Relaxed structures from a DFT study of the gas-phase silylation Ir(Me-amd)(CO)2 + SiH4 → Ir(SiH3)(CO)2 + HMe-amd; HMe-amd: N,N'-dimethylacetamidine, Me-amd: N,N'-dimethylacetamidinate

They can include metastable forms and fragments. Learned potentials proposed many of the starting structures.

The products' complex (6 C, 13 H, 1 Ir, 2 N, 2 O and 1 Si atoms, singlet), relaxed in ωB97X-D3(BJ):
25
pbc="F F F"
Ir -0.815 0.126 -1.867
C -1.936 -1.121 0.684
H -1.51 -2.078 1.025
H -2.601 -1.336 -0.161
H -2.542 -0.681 1.492
N -0.894 -0.207 0.222
C -0.013 0.289 1.032
C 0.07 -0.039 2.496
H 0.073 0.883 3.097
H 1.01 -0.575 2.699
H -0.763 -0.669 2.824
N 0.896 1.161 0.541
C 2.121 1.542 1.218
H 2.633 2.294 0.604
H 1.912 1.999 2.197
H 2.806 0.689 1.361
C -2.075 1.585 -1.813
O -2.797 2.472 -1.815
C -0.532 0.194 -3.69
O -0.33 0.224 -4.821
Si 0.811 -1.66 -1.783
H 0.864 1.25 -0.472
H 1.903 -1.351 -0.796
H 1.523 -2.076 -3.029
H 0.187 -2.916 -1.246
